Relaxed structures: F-43m TiPtSn(110) on Fm-3m ZrO2(110)

2 cells of TiPtSn(110) on 3 of ZrO2(110), with [001] along [1-1-2]; the film is strained by +0.7% and +0.7% in the plane and −0.5% along its normal. The learned potential PET-MAD placed the film on the substrate, for up to three pairs of terminations. DFT then relaxed up to 6 Å on each side of the interface, with the rest of the substrate held and the rest of the film rigid, and the same atoms of each slab alone.

The interface (66 O, 22 Pt, 22 Sn, 22 Ti and 33 Zr atoms), relaxed in r2SCAN+rVV10:
165
Lattice="3.5926 5.0807 0 -7.1852 5.0807 0 0 0 56" pbc="T T F"
O -5.389 3.863 6.736
O -1.797 3.863 6.736
O 1.796 3.863 6.736
O -5.389 6.308 6.737
O -1.796 6.308 6.737
O 1.797 6.308 6.737
Zr -3.592 5.079 7
Zr 0.001 5.079 7
Zr -3.592 10.16 7
Zr -1.795 2.539 8.39
Zr -5.387 7.62 8.39
Zr -1.795 7.62 8.39
O 0.001 1.272 8.573
O -3.591 3.796 8.572
O 0.002 3.796 8.572
O -3.592 6.353 8.573
O 0.001 6.353 8.573
O -3.591 8.877 8.572
Zr 0 0 10.44
O -1.796 1.271 10.367
O -5.389 3.819 10.367
O -1.796 3.819 10.367
O 1.797 3.819 10.367
Zr -3.593 5.081 10.44
Zr 0 5.081 10.44
O -5.388 6.352 10.367
O -1.796 6.352 10.367
O 0 1.27 12.155
Zr -1.796 2.54 12.155
Zr 1.796 2.54 12.155
O -3.593 3.81 12.155
O 0 3.81 12.155
O -3.593 6.351 12.155
O 0 6.351 12.155
Zr -1.796 7.621 12.155
O -3.593 8.891 12.155
Zr 0 0 13.952
O -1.796 1.27 13.952
O -5.389 3.811 13.952
O -1.796 3.811 13.952
O 1.796 3.81 13.952
Zr -3.593 5.081 13.952
Zr 0 5.081 13.952
O -5.389 6.351 13.952
O -1.796 6.351 13.952
O 0 1.27 15.748
Zr -1.796 2.54 15.748
Zr 1.796 2.54 15.748
O -3.593 3.81 15.748
O 0 3.81 15.748
O -3.593 6.351 15.748
O 0 6.351 15.748
Zr -1.796 7.621 15.748
O -3.593 8.891 15.748
Zr 0 0 17.544
O -1.796 1.27 17.544
O -5.389 3.811 17.544
O -1.796 3.811 17.544
O 1.796 3.81 17.544
Zr -3.593 5.081 17.544
Zr 0 5.081 17.544
O -5.389 6.351 17.544
O -1.796 6.351 17.544
O 0 1.27 19.341
Zr -1.796 2.54 19.341
Zr 1.796 2.54 19.341
O -3.593 3.81 19.341
O 0 3.81 19.341
O -3.593 6.351 19.341
O 0 6.351 19.341
Zr -1.796 7.621 19.341
O -3.593 8.891 19.341
O 1.754 3.904 21.061
Zr -3.52 5.068 21.137
Zr 3.482 5.071 21.1
O -1.822 6.426 21.064
O -1.893 1.381 21.194
O -5.437 3.896 21.157
O -1.7 3.9 21.206
Zr 0.01 5.146 21.177
O -5.231 6.424 21.18
O 0.007 1.238 22.776
O -3.586 3.678 22.827
Zr -1.789 7.668 22.847
Zr -5.335 7.468 22.938
O -3.732 8.836 22.894
Zr -1.708 2.66 23.093
O 0.227 3.695 23.118
O -3.376 6.248 23.108
O -0.295 6.202 23.083
Zr -7.177 5.085 24.534
O -5.441 6.247 24.548
O -1.821 4.171 24.555
O 1.857 6.267 24.552
O -1.844 8.76 24.63
Zr -3.817 4.918 24.696
Zr 0.206 4.979 24.832
O 2.039 3.795 25.293
O -0.624 6.434 25.993
Ti 2.22 3.211 27.123
Sn 0.48 0.725 27.424
Pt -3.965 5.791 27.425
Sn -3.016 3.305 27.53
Pt -0.348 3.316 27.499
Ti -1.36 5.777 27.48
Ti -1.331 1.97 29.554
Ti -4.959 4.521 29.559
Pt 3.16 4.546 29.595
Sn 0.525 4.574 29.611
Sn -3.166 7.125 29.569
Pt -0.462 7.084 29.581
Sn 0.466 0.744 31.745
Sn -3.126 3.284 31.738
Pt -0.444 3.265 31.737
Ti 2.251 3.26 31.732
Pt -4.042 5.805 31.738
Ti -1.355 5.805 31.725
Ti -1.345 1.996 33.898
Ti -4.938 4.537 33.898
Sn 0.459 4.544 33.898
Pt 3.147 4.536 33.898
Sn -3.133 7.084 33.898
Pt -0.446 7.076 33.898
Sn 0.459 0.734 36.071
Sn -3.133 3.274 36.071
Pt -0.446 3.266 36.071
Ti 2.248 3.266 36.071
Pt -4.038 5.806 36.071
Ti -1.345 5.807 36.071
Ti -1.345 1.996 38.244
Ti -4.938 4.537 38.244
Sn 0.459 4.544 38.243
Pt 3.147 4.536 38.244
Sn -3.133 7.084 38.243
Pt -0.446 7.076 38.244
Sn 0.459 0.734 40.416
Sn -3.133 3.274 40.416
Pt -0.446 3.266 40.416
Ti 2.248 3.266 40.416
Pt -4.038 5.806 40.416
Ti -1.345 5.807 40.416
Ti -1.345 1.996 42.589
Ti -4.938 4.537 42.589
Sn 0.459 4.544 42.589
Pt 3.147 4.536 42.589
Sn -3.133 7.084 42.589
Pt -0.446 7.076 42.589
Pt -0.449 3.265 44.749
Ti 2.246 3.265 44.734
Pt -4.041 5.806 44.749
Ti -1.347 5.805 44.734
Sn 0.458 0.733 44.758
Sn -3.135 3.274 44.758
Pt 3.135 4.525 46.913
Sn 0.473 4.568 46.876
Sn -3.119 7.109 46.876
Pt -0.458 7.066 46.913
Ti -1.353 1.989 46.956
Ti -4.946 4.529 46.956
Ti 2.161 3.147 48.933
Pt -0.486 3.211 48.934
Ti -1.431 5.687 48.933
Pt -4.078 5.751 48.934
Sn 0.37 0.605 49.278
Sn -3.222 3.145 49.278

The strained slab of F-43m TiPtSn(110) alone (22 Pt, 22 Sn and 22 Ti atoms), relaxed in r2SCAN+rVV10:
66
Lattice="3.5926 5.0807 0 -7.1852 5.0807 0 0 0 35.84" pbc="T T F"
Sn 0.368 0.576 6.844
Sn -3.225 3.116 6.844
Pt -0.449 3.232 7.244
Ti 2.21 3.182 7.227
Ti -1.382 5.722 7.228
Pt -4.041 5.773 7.244
Ti -1.323 1.997 9.194
Ti -4.915 4.537 9.194
Pt 3.153 4.516 9.243
Pt -0.439 7.056 9.243
Sn 0.499 4.573 9.293
Sn -3.094 7.113 9.293
Sn 0.482 0.739 11.396
Sn -3.111 3.279 11.396
Pt -0.424 3.269 11.423
Ti 2.266 3.26 11.422
Pt -4.016 5.809 11.423
Ti -1.327 5.801 11.422
Ti -1.32 2.002 13.576
Ti -4.913 4.543 13.576
Pt 3.172 4.542 13.576
Sn 0.484 4.55 13.575
Sn -3.108 7.091 13.575
Pt -0.421 7.082 13.576
Sn 0.484 0.74 15.748
Sn -3.108 3.28 15.748
Pt -0.421 3.272 15.748
Ti 2.273 3.272 15.748
Pt -4.013 5.812 15.748
Ti -1.32 5.813 15.748
Ti -1.32 2.002 17.921
Ti -4.913 4.543 17.921
Pt 3.172 4.542 17.921
Sn 0.484 4.55 17.921
Sn -3.108 7.091 17.921
Pt -0.421 7.082 17.921
Sn 0.484 0.74 20.094
Sn -3.108 3.28 20.094
Pt -0.421 3.272 20.094
Ti 2.273 3.272 20.094
Pt -4.013 5.812 20.094
Ti -1.32 5.813 20.094
Ti -1.32 2.002 22.267
Ti -4.913 4.543 22.267
Pt 3.172 4.542 22.267
Sn 0.484 4.55 22.266
Sn -3.108 7.091 22.266
Pt -0.421 7.082 22.267
Sn 0.483 0.739 24.436
Sn -3.11 3.28 24.436
Pt -0.424 3.271 24.426
Ti 2.271 3.271 24.412
Pt -4.016 5.812 24.426
Ti -1.322 5.811 24.412
Ti -1.328 1.995 26.633
Ti -4.921 4.535 26.633
Pt 3.16 4.531 26.59
Sn 0.498 4.574 26.554
Sn -3.094 7.115 26.554
Pt -0.433 7.072 26.59
Pt -0.46 3.217 28.611
Ti 2.186 3.153 28.61
Ti -1.406 5.693 28.61
Pt -4.053 5.757 28.611
Sn 0.396 0.611 28.955
Sn -3.197 3.151 28.955
